Relaxed surfaces of ScZr2V3N3 (Pmm2)

Miller indices refer to the conventional cell with roughly a = 11.3 Å, b = 6.4 Å, c = 6.4 Å. A slab's termination, or an adsorbate's site, needn't be the most stable one. Unless it was free, the lattice is the bulk crystal's, which may come from another functional.

A (100) slab (12 N, 4 Sc, 12 V and 8 Zr atoms, net moment 0.3 μB), relaxed in r2SCAN with the first 9 atoms held:
36
Lattice="6.3638 0 0 -0.0012 6.4498 0 0 0 24.0431" pbc="T T F"
V 1.677 1.617 11.791
V 4.691 1.617 11.788
V 1.534 4.829 11.764
V 4.82 4.829 11.763
V 0.003 0.037 13.127
N 3.183 1.61 13.123
V 0.003 3.182 13.124
V 3.182 3.491 13.13
V 3.18 6.179 13.132
N 3.182 0 7.512
N 0 3.22 7.508
N 3.182 3.226 7.546
Sc 1.646 1.674 7.579
Sc 4.718 1.674 7.578
Sc 1.643 4.776 7.569
Sc 4.72 4.776 7.57
N 1.584 1.611 9.709
N 4.781 1.611 9.707
N 1.588 4.839 9.686
N 4.773 4.839 9.686
Zr -0.001 3.22 9.818
Zr 3.181 6.449 9.799
Zr 0.001 0.008 9.905
Zr 3.181 3.225 9.855
V 1.669 1.61 14.436
V 4.697 1.609 14.438
V 1.525 4.832 14.476
V 4.834 4.833 14.473
Zr -0.001 0.01 16.328
Zr -0.001 3.208 16.327
Zr 3.181 3.22 16.341
Zr 3.18 6.448 16.342
N 1.578 1.608 16.521
N 4.785 1.608 16.526
N 1.598 4.835 16.545
N 4.763 4.835 16.542
